Relaxed structures: P63/mmc Mg(0001) on I4/mcm Ta2B(001)

15 cells of Mg(0001) on 4 of Ta2B(001), with [25-70] along [010]; the film is strained by +3.9% and −0.1% in the plane and −0.9% along its normal. The learned potential PET-MAD placed the film on the substrate, for up to three pairs of terminations. DFT then relaxed up to 6 Å on each side of the interface, with the rest of the substrate held and the rest of the film rigid, and the same atoms of each slab alone.

The interface (B40Mg75Ta80), relaxed in r2SCAN+rVV10:
195
Lattice="11.5364 0 0 0 11.5364 0 0 0 38.4" pbc="T T F"
B 2.886 2.882 7.62
B 8.654 2.882 7.62
B 2.886 8.65 7.62
B 8.654 8.65 7.62
Ta 1.904 0.962 8.256
Ta 7.672 0.962 8.256
Ta 4.807 1.903 8.254
Ta 10.575 1.903 8.254
Ta 0.965 3.869 8.256
Ta 6.733 3.869 8.256
Ta 3.872 4.804 8.252
Ta 9.64 4.804 8.252
Ta 1.904 6.731 8.256
Ta 7.672 6.731 8.256
Ta 4.807 7.671 8.254
Ta 10.575 7.671 8.254
Ta 0.965 9.637 8.256
Ta 6.733 9.637 8.256
Ta 3.872 10.572 8.252
Ta 9.64 10.572 8.252
B 2.888 2.885 9.402
B 8.657 2.885 9.402
B 2.888 8.653 9.402
B 8.657 8.653 9.402
B 0.002 -0.001 9.51
B 5.771 -0.001 9.51
B 0.002 5.767 9.51
B 5.771 5.767 9.51
Ta 3.853 0.982 10.67
Ta 9.621 0.982 10.67
Ta 0.986 1.918 10.671
Ta 6.754 1.918 10.671
Ta 4.785 3.852 10.671
Ta 10.553 3.852 10.671
Ta 1.918 4.785 10.671
Ta 7.686 4.785 10.671
Ta 3.853 6.75 10.67
Ta 9.621 6.75 10.67
Ta 0.986 7.686 10.671
Ta 6.754 7.686 10.671
Ta 4.785 9.62 10.671
Ta 10.553 9.62 10.671
Ta 1.918 10.553 10.671
Ta 7.686 10.553 10.671
B 0.002 -0.001 11.858
B 5.77 -0.001 11.858
B 0.002 5.767 11.858
B 5.77 5.767 11.858
B 2.885 2.883 11.967
B 8.653 2.883 11.967
B 2.885 8.651 11.967
B 8.653 8.651 11.967
Ta 1.922 0.962 13.112
Ta 7.69 0.962 13.112
Ta 4.806 1.922 13.112
Ta 10.574 1.922 13.112
Ta 0.962 3.846 13.112
Ta 6.731 3.846 13.112
Ta 3.846 4.806 13.112
Ta 9.615 4.806 13.112
Ta 1.922 6.731 13.112
Ta 7.69 6.731 13.112
Ta 4.806 7.69 13.112
Ta 10.574 7.69 13.112
Ta 0.962 9.615 13.112
Ta 6.731 9.615 13.112
Ta 3.846 10.574 13.112
Ta 9.615 10.574 13.112
B 2.881 2.885 14.227
B 8.656 2.883 14.212
B 2.883 8.653 14.208
B 8.657 8.652 14.223
B 5.766 0.005 14.489
B 0.002 5.763 14.485
B 5.764 5.771 14.487
B 0.005 11.534 14.486
Ta 3.811 0.998 15.522
Ta 9.594 0.992 15.541
Ta 0.993 1.946 15.536
Ta 6.767 1.959 15.523
Ta 4.769 3.823 15.527
Ta 10.541 3.813 15.536
Ta 1.95 4.776 15.529
Ta 7.719 4.773 15.525
Ta 3.811 6.773 15.535
Ta 9.593 6.752 15.526
Ta 0.998 7.717 15.539
Ta 6.757 7.723 15.515
Ta 4.769 9.587 15.531
Ta 10.556 9.583 15.527
Ta 1.954 10.534 15.539
Ta 7.718 10.549 15.518
B 5.771 0.012 16.57
B 5.761 5.782 16.582
B 11.529 5.759 16.61
B 0.008 11.52 16.614
B 8.665 8.651 16.784
B 2.877 2.892 16.857
B 8.656 2.873 16.891
B 2.888 8.655 16.911
Ta 4.82 1.948 17.932
Ta 0.934 3.836 17.941
Ta 7.667 6.729 17.934
Ta 1.952 0.914 17.968
Ta 7.581 0.973 17.956
Ta 10.58 1.801 18.012
Ta 6.718 3.945 17.952
Ta 9.678 4.785 17.99
Ta 3.845 4.856 17.975
Ta 1.837 6.736 17.985
Ta 4.822 7.629 17.977
Ta 10.568 7.627 18.011
Ta 0.965 9.675 17.993
Ta 6.749 9.67 17.977
Ta 3.968 10.572 17.971
Ta 9.617 10.573 17.975
B 8.644 8.633 18.535
B 2.882 2.893 18.667
B 8.641 2.866 18.698
B 2.9 8.654 18.744
Mg 5.341 0.441 20.405
Mg 6.095 5.93 20.38
Mg 11.35 11.284 20.412
Mg 1.487 2.249 20.524
Mg 0.624 5.341 20.493
Mg 3.287 6.831 20.503
Mg 0.504 8.253 20.542
Mg 5.433 9.007 20.517
Mg 2.614 10.449 20.499
Mg 8.543 0.385 20.565
Mg 7.118 2.931 20.578
Mg 10.158 3.101 20.576
Mg 4.212 3.532 20.562
Mg 9.151 6.099 20.55
Mg 8.812 9.037 20.683
Mg 3.227 0.604 22.997
Mg 7.727 4.991 23.049
Mg 7.045 8.002 23.017
Mg 6.395 11.095 23.042
Mg 0.088 1.352 23.087
Mg 8.581 2.028 23.148
Mg 2.37 3.667 23.091
Mg 10.85 4.431 23.146
Mg 4.683 5.822 23.093
Mg 1.636 6.722 23.114
Mg 10.17 7.468 23.073
Mg 3.913 8.964 23.098
Mg 0.936 9.851 23.108
Mg 5.494 2.684 23.151
Mg 9.468 10.538 23.154
Mg 8.018 0.281 25.639
Mg 4.942 1.05 25.639
Mg 1.865 1.819 25.639
Mg 10.325 2.588 25.639
Mg 7.249 3.357 25.639
Mg 4.173 4.126 25.639
Mg 1.096 4.895 25.639
Mg 9.556 5.665 25.639
Mg 6.48 6.434 25.639
Mg 3.404 7.203 25.639
Mg 0.327 7.972 25.639
Mg 8.787 8.741 25.639
Mg 5.711 9.51 25.639
Mg 2.634 10.279 25.639
Mg 11.094 11.048 25.639
Mg 3.184 0.496 28.212
Mg 0.108 1.266 28.212
Mg 8.568 2.035 28.212
Mg 5.492 2.804 28.212
Mg 2.415 3.573 28.212
Mg 10.875 4.342 28.212
Mg 7.799 5.111 28.212
Mg 4.723 5.88 28.212
Mg 1.646 6.649 28.212
Mg 10.106 7.418 28.212
Mg 7.03 8.188 28.212
Mg 3.953 8.957 28.212
Mg 0.877 9.726 28.212
Mg 9.337 10.495 28.212
Mg 6.261 11.264 28.212
Mg 8.019 0.28 30.801
Mg 4.943 1.049 30.801
Mg 1.867 1.818 30.801
Mg 10.327 2.587 30.801
Mg 7.25 3.356 30.801
Mg 4.174 4.125 30.801
Mg 1.097 4.894 30.801
Mg 9.557 5.663 30.801
Mg 6.481 6.432 30.801
Mg 3.405 7.201 30.801
Mg 0.328 7.97 30.801
Mg 8.788 8.74 30.801
Mg 5.712 9.509 30.801
Mg 2.636 10.278 30.801
Mg 11.096 11.047 30.801

The strained slab of P63/mmc Mg(0001) alone (Mg75), relaxed in r2SCAN+rVV10:
75
Lattice="11.5364 0 0 0 11.5364 0 0 0 24" pbc="T T F"
Mg 8.011 0.298 6.843
Mg 4.935 1.066 6.843
Mg 1.858 1.835 6.844
Mg 10.315 2.603 6.847
Mg 7.241 3.373 6.84
Mg 4.164 4.141 6.841
Mg 1.088 4.91 6.843
Mg 9.549 5.681 6.843
Mg 6.47 6.451 6.844
Mg 3.395 7.222 6.849
Mg 0.319 7.986 6.84
Mg 8.779 8.757 6.843
Mg 5.703 9.525 6.842
Mg 2.628 10.296 6.845
Mg 11.087 11.063 6.843
Mg 3.183 0.509 9.431
Mg 0.11 1.273 9.43
Mg 8.567 2.043 9.433
Mg 5.492 2.814 9.428
Mg 2.415 3.585 9.432
Mg 10.875 4.353 9.432
Mg 7.8 5.12 9.429
Mg 4.721 5.889 9.432
Mg 1.642 6.66 9.431
Mg 10.104 7.43 9.43
Mg 7.031 8.197 9.431
Mg 3.958 8.968 9.433
Mg 0.878 9.733 9.43
Mg 9.336 10.504 9.432
Mg 6.259 11.273 9.43
Mg 8.008 0.299 11.998
Mg 4.931 1.068 11.998
Mg 1.855 1.837 11.998
Mg 10.315 2.607 11.998
Mg 7.239 3.376 11.998
Mg 4.162 4.145 11.998
Mg 1.086 4.914 11.998
Mg 9.546 5.683 11.998
Mg 6.47 6.452 11.998
Mg 3.393 7.221 11.998
Mg 0.317 7.99 11.998
Mg 8.777 8.759 11.998
Mg 5.7 9.528 11.998
Mg 2.624 10.297 11.998
Mg 11.084 11.067 11.998
Mg 3.174 0.515 14.57
Mg 0.097 1.284 14.57
Mg 8.558 2.053 14.57
Mg 5.481 2.822 14.57
Mg 2.405 3.591 14.57
Mg 10.865 4.36 14.57
Mg 7.788 5.13 14.57
Mg 4.712 5.899 14.57
Mg 1.636 6.668 14.57
Mg 10.096 7.437 14.57
Mg 7.019 8.206 14.57
Mg 3.943 8.975 14.57
Mg 0.867 9.744 14.57
Mg 9.327 10.513 14.57
Mg 6.25 11.282 14.57
Mg 8.009 0.298 17.16
Mg 4.933 1.067 17.16
Mg 1.856 1.836 17.16
Mg 10.316 2.605 17.16
Mg 7.24 3.374 17.16
Mg 4.163 4.143 17.16
Mg 1.087 4.912 17.16
Mg 9.547 5.682 17.16
Mg 6.471 6.451 17.16
Mg 3.394 7.22 17.16
Mg 0.318 7.989 17.16
Mg 8.778 8.758 17.16
Mg 5.702 9.527 17.16
Mg 2.625 10.296 17.16
Mg 11.085 11.065 17.16

The interface (B40Mg75Ta80), relaxed in r2SCAN+rVV10:
195
Lattice="11.5364 0 0 0 11.5364 0 0 0 35.84" pbc="T T F"
Ta 3.847 0.958 6.663
Ta 9.615 0.958 6.663
Ta 0.962 1.921 6.662
Ta 6.73 1.921 6.662
Ta 4.809 3.846 6.666
Ta 10.577 3.846 6.666
Ta 1.923 4.812 6.662
Ta 7.691 4.812 6.662
Ta 3.847 6.726 6.663
Ta 9.615 6.726 6.663
Ta 0.962 7.689 6.662
Ta 6.73 7.689 6.662
Ta 4.809 9.614 6.666
Ta 10.577 9.614 6.666
Ta 1.923 10.58 6.662
Ta 7.691 10.58 6.662
B 2.885 2.882 7.8
B 8.653 2.882 7.8
B 0.003 5.767 7.803
B 5.772 5.767 7.803
B 2.885 8.65 7.8
B 8.653 8.65 7.8
B 0.003 11.535 7.803
B 5.772 11.535 7.803
Ta 1.903 0.982 9.037
Ta 7.671 0.982 9.037
Ta 4.787 1.903 9.038
Ta 10.555 1.903 9.038
Ta 0.983 3.865 9.037
Ta 6.751 3.865 9.037
Ta 3.867 4.787 9.038
Ta 9.635 4.787 9.038
Ta 1.903 6.75 9.037
Ta 7.671 6.75 9.037
Ta 4.787 7.672 9.038
Ta 10.555 7.672 9.038
Ta 0.983 9.633 9.037
Ta 6.751 9.633 9.037
Ta 3.867 10.556 9.038
Ta 9.635 10.556 9.038
B 2.885 2.883 10.273
B 8.653 2.883 10.273
B 0.001 5.767 10.271
B 5.769 5.767 10.271
B 2.885 8.651 10.273
B 8.653 8.651 10.273
B 0.001 11.535 10.271
B 5.769 11.535 10.271
Ta 3.846 0.962 11.475
Ta 9.615 0.962 11.475
Ta 0.962 1.922 11.475
Ta 6.731 1.922 11.475
Ta 4.806 3.846 11.475
Ta 10.574 3.846 11.475
Ta 1.922 4.806 11.475
Ta 7.69 4.806 11.475
Ta 3.846 6.731 11.475
Ta 9.615 6.731 11.475
Ta 0.962 7.69 11.475
Ta 6.731 7.69 11.475
Ta 4.806 9.615 11.475
Ta 10.574 9.615 11.475
Ta 1.922 10.574 11.475
Ta 7.69 10.574 11.475
B 5.764 0.003 12.665
B 11.534 0.01 12.677
B 2.885 2.883 12.675
B 8.651 2.885 12.667
B 0.004 5.764 12.663
B 5.77 5.758 12.674
B 2.887 8.651 12.678
B 8.651 8.652 12.719
Ta 1.918 0.973 13.899
Ta 7.672 0.97 13.914
Ta 4.798 1.909 13.91
Ta 10.56 1.936 13.905
Ta 6.739 3.833 13.909
Ta 0.969 3.855 13.906
Ta 3.853 4.791 13.903
Ta 9.626 4.799 13.912
Ta 1.925 6.728 13.895
Ta 7.684 6.713 13.896
Ta 4.806 7.673 13.896
Ta 10.591 7.68 13.892
Ta 0.965 9.626 13.889
Ta 6.714 9.625 13.895
Ta 3.846 10.575 13.9
Ta 9.616 10.592 13.889
B 8.654 8.651 15.043
B 11.52 0.023 15.121
B 5.783 5.744 15.139
B 2.89 8.651 15.133
B 2.884 2.88 15.166
B 8.649 2.887 15.192
B 0.009 5.774 15.171
B 5.751 11.529 15.185
Ta 3.797 0.928 16.346
Ta 9.592 0.953 16.332
Ta 0.919 1.985 16.287
Ta 4.839 3.782 16.302
Ta 1.965 4.837 16.318
Ta 7.717 4.821 16.332
Ta 3.888 6.73 16.344
Ta 9.64 6.763 16.341
Ta 0.991 7.702 16.291
Ta 4.799 9.589 16.293
Ta 10.578 9.626 16.328
Ta 1.877 10.572 16.325
Ta 7.675 10.556 16.323
Ta 6.737 1.88 16.384
Ta 10.558 3.891 16.39
Ta 6.742 7.669 16.357
B 8.655 8.665 16.842
B 0.004 0.063 16.975
B 5.766 5.696 17.004
B 2.887 8.665 17.022
B 2.874 2.885 17.112
B 8.643 2.882 17.149
B 0.035 5.804 17.089
B 5.738 11.493 17.14
Mg 7.898 0.522 18.839
Mg 1.879 1.358 18.87
Mg 4.91 1.456 18.918
Mg 10.373 2.266 18.867
Mg 6.879 3.578 18.851
Mg 0.815 4.393 18.909
Mg 3.81 4.487 18.861
Mg 9.377 5.275 18.869
Mg 11.388 7.657 18.886
Mg 6.05 9.607 18.878
Mg 3.229 10.335 18.85
Mg 2.82 7.294 18.979
Mg 8.671 8.525 19.04
Mg 10.972 10.811 19.025
Mg 6.158 6.577 19.082
Mg 8.438 2.036 21.449
Mg 2.296 3.433 21.449
Mg 3.944 8.887 21.44
Mg 0.899 9.554 21.361
Mg 6.155 11.299 21.447
Mg 3.141 0.425 21.478
Mg 0.034 1.14 21.471
Mg 5.367 2.849 21.508
Mg 10.714 4.205 21.48
Mg 7.632 5.081 21.477
Mg 4.527 5.846 21.515
Mg 1.432 6.463 21.464
Mg 9.95 7.287 21.503
Mg 6.928 8.173 21.54
Mg 9.198 10.448 21.456
Mg 7.89 0.218 24.011
Mg 4.814 0.987 24.011
Mg 1.737 1.756 24.011
Mg 10.197 2.525 24.011
Mg 7.121 3.294 24.011
Mg 4.044 4.063 24.011
Mg 0.968 4.832 24.011
Mg 9.428 5.602 24.011
Mg 6.352 6.371 24.011
Mg 3.275 7.14 24.011
Mg 0.199 7.909 24.011
Mg 8.659 8.678 24.011
Mg 5.583 9.447 24.011
Mg 2.506 10.216 24.011
Mg 10.966 10.985 24.011
Mg 3.056 0.434 26.583
Mg 11.516 1.203 26.583
Mg 8.44 1.972 26.583
Mg 5.364 2.741 26.583
Mg 2.287 3.51 26.583
Mg 10.747 4.279 26.583
Mg 7.671 5.048 26.583
Mg 4.594 5.817 26.583
Mg 1.518 6.586 26.583
Mg 9.978 7.356 26.583
Mg 6.902 8.125 26.583
Mg 3.825 8.894 26.583
Mg 0.749 9.663 26.583
Mg 9.209 10.432 26.583
Mg 6.133 11.201 26.583
Mg 7.891 0.217 29.173
Mg 4.815 0.986 29.173
Mg 1.738 1.755 29.173
Mg 10.198 2.524 29.173
Mg 7.122 3.293 29.173
Mg 4.046 4.062 29.173
Mg 0.969 4.831 29.173
Mg 9.43 5.6 29.173
Mg 6.353 6.369 29.173
Mg 3.277 7.138 29.173
Mg 0.2 7.907 29.173
Mg 8.66 8.677 29.173
Mg 5.584 9.446 29.173
Mg 2.508 10.215 29.173
Mg 10.968 10.984 29.173

The interface (B40Mg75Ta80), relaxed in r2SCAN+rVV10:
195
Lattice="11.5364 0 0 0 11.5364 0 0 0 38.4" pbc="T T F"
B 0.002 0.001 7.619
B 5.771 0.001 7.619
B 2.888 2.881 7.616
B 8.656 2.881 7.616
B 0.002 5.77 7.619
B 5.771 5.77 7.619
B 2.888 8.65 7.616
B 8.656 8.65 7.616
Ta 0.984 3.866 8.25
Ta 6.752 3.866 8.25
Ta 3.866 4.789 8.25
Ta 9.635 4.789 8.25
Ta 0.984 9.634 8.25
Ta 6.752 9.634 8.25
Ta 3.866 10.557 8.25
Ta 9.635 10.557 8.25
Ta 1.908 0.979 8.254
Ta 7.676 0.979 8.254
Ta 4.792 1.908 8.253
Ta 10.56 1.908 8.253
Ta 1.908 6.747 8.254
Ta 7.676 6.747 8.254
Ta 4.792 7.676 8.253
Ta 10.56 7.676 8.253
B 2.887 2.885 9.447
B 8.655 2.885 9.447
B 0.002 5.767 9.448
B 5.77 5.767 9.448
B 2.887 8.653 9.447
B 8.655 8.653 9.447
B 0.002 11.535 9.448
B 5.77 11.535 9.448
Ta 3.855 0.969 10.692
Ta 9.624 0.969 10.692
Ta 0.97 1.915 10.693
Ta 6.738 1.915 10.693
Ta 4.799 3.854 10.692
Ta 10.567 3.854 10.692
Ta 1.915 4.799 10.692
Ta 7.684 4.799 10.692
Ta 3.855 6.737 10.692
Ta 9.624 6.737 10.692
Ta 0.97 7.684 10.693
Ta 6.738 7.684 10.693
Ta 4.799 9.623 10.692
Ta 10.567 9.623 10.692
Ta 1.915 10.568 10.692
Ta 7.684 10.568 10.692
B 0.002 -0.001 11.944
B 5.77 -0.001 11.944
B 2.885 2.883 11.943
B 8.653 2.883 11.943
B 0.002 5.767 11.944
B 5.77 5.767 11.944
B 2.885 8.651 11.943
B 8.653 8.651 11.943
Ta 1.934 0.954 13.104
Ta 7.702 0.952 13.116
Ta 4.819 1.927 13.11
Ta 10.582 1.933 13.115
Ta 0.952 3.837 13.105
Ta 6.726 3.834 13.111
Ta 3.839 4.813 13.104
Ta 9.608 4.815 13.117
Ta 1.931 6.723 13.113
Ta 7.7 6.719 13.103
Ta 4.815 7.702 13.106
Ta 10.582 7.701 13.108
Ta 0.953 9.607 13.109
Ta 6.721 9.607 13.115
Ta 3.838 10.58 13.117
Ta 9.604 10.585 13.106
B 11.534 0.006 14.313
B 2.89 2.881 14.338
B 8.659 2.88 14.342
B 5.772 5.763 14.331
B 11.533 5.773 14.347
B 8.647 8.656 14.318
B 5.773 11.53 14.334
B 2.879 8.656 14.358
Ta 3.858 0.955 15.523
Ta 9.624 0.963 15.54
Ta 0.972 1.922 15.521
Ta 6.748 1.903 15.538
Ta 4.819 3.836 15.515
Ta 10.58 3.85 15.528
Ta 1.924 4.806 15.516
Ta 7.697 4.797 15.523
Ta 3.848 6.726 15.515
Ta 9.607 6.743 15.524
Ta 0.947 7.703 15.518
Ta 6.73 7.681 15.521
Ta 4.805 9.611 15.528
Ta 10.558 9.633 15.526
Ta 1.908 10.584 15.524
Ta 7.688 10.566 15.54
B 2.914 2.892 16.749
B 0.004 5.791 16.737
B 2.862 8.648 16.723
B 0.003 0.026 16.829
B 8.679 2.882 16.79
B 5.761 5.739 16.757
B 8.627 8.65 16.823
B 5.771 11.51 16.8
Ta 4.855 1.853 17.945
Ta 6.803 3.794 17.945
Ta 3.915 4.736 17.931
Ta 9.622 4.905 17.927
Ta 1.909 6.749 17.929
Ta 3.743 10.561 17.928
Ta 7.742 0.916 18.005
Ta 1.91 1.086 17.955
Ta 10.583 1.985 17.957
Ta 1.028 3.932 17.952
Ta 7.568 6.745 17.955
Ta 4.718 7.632 17.951
Ta 10.546 7.685 17.954
Ta 0.971 9.638 17.952
Ta 6.673 9.604 17.958
Ta 9.649 10.539 17.977
Mg 0.048 5.932 20.363
Mg 2.721 8.604 20.366
Mg 3.561 2.595 20.493
Mg 9.12 3.648 20.528
Mg 6.057 5.093 20.49
Mg 3.008 5.644 20.532
Mg 11.017 9.173 20.54
Mg 5.005 11.07 20.525
Mg 9.988 0.677 20.565
Mg 6.614 2.039 20.577
Mg 0.569 2.774 20.575
Mg 8.805 6.878 20.565
Mg 5.879 8.085 20.574
Mg 7.976 10.203 20.566
Mg 1.776 11.383 20.565
Mg 4.493 4.161 23.049
Mg 1.421 4.781 23.03
Mg 3.872 7.232 23.03
Mg 0.776 7.877 22.998
Mg 8.268 0.386 23.096
Mg 5.197 1.127 23.128
Mg 2.132 1.748 23.101
Mg 10.564 2.53 23.135
Mg 7.526 3.456 23.129
Mg 9.945 5.616 23.079
Mg 6.905 6.521 23.101
Mg 9.184 8.77 23.092
Mg 6.122 9.626 23.135
Mg 3.037 10.244 23.079
Mg 11.42 11.005 23.091
Mg 1.648 0.083 25.637
Mg 10.108 0.852 25.637
Mg 7.032 1.621 25.637
Mg 3.955 2.39 25.637
Mg 0.879 3.159 25.637
Mg 9.339 3.929 25.637
Mg 6.263 4.698 25.637
Mg 3.186 5.467 25.637
Mg 0.11 6.236 25.637
Mg 8.57 7.005 25.637
Mg 5.493 7.774 25.637
Mg 2.417 8.543 25.637
Mg 10.877 9.312 25.637
Mg 7.801 10.081 25.637
Mg 4.724 10.85 25.637
Mg 8.351 0.299 28.21
Mg 5.274 1.068 28.21
Mg 2.198 1.837 28.21
Mg 10.658 2.606 28.21
Mg 7.582 3.375 28.21
Mg 4.505 4.144 28.21
Mg 1.429 4.913 28.21
Mg 9.889 5.682 28.21
Mg 6.812 6.452 28.21
Mg 3.736 7.221 28.21
Mg 0.66 7.99 28.21
Mg 9.12 8.759 28.21
Mg 6.043 9.528 28.21
Mg 2.967 10.297 28.21
Mg 11.427 11.066 28.21
Mg 1.649 0.082 30.799
Mg 10.109 0.851 30.799
Mg 7.033 1.62 30.799
Mg 3.957 2.389 30.799
Mg 0.88 3.158 30.799
Mg 9.34 3.927 30.799
Mg 6.264 4.696 30.799
Mg 3.187 5.465 30.799
Mg 0.111 6.234 30.799
Mg 8.571 7.004 30.799
Mg 5.495 7.773 30.799
Mg 2.418 8.542 30.799
Mg 10.878 9.311 30.799
Mg 7.802 10.08 30.799
Mg 4.726 10.849 30.799
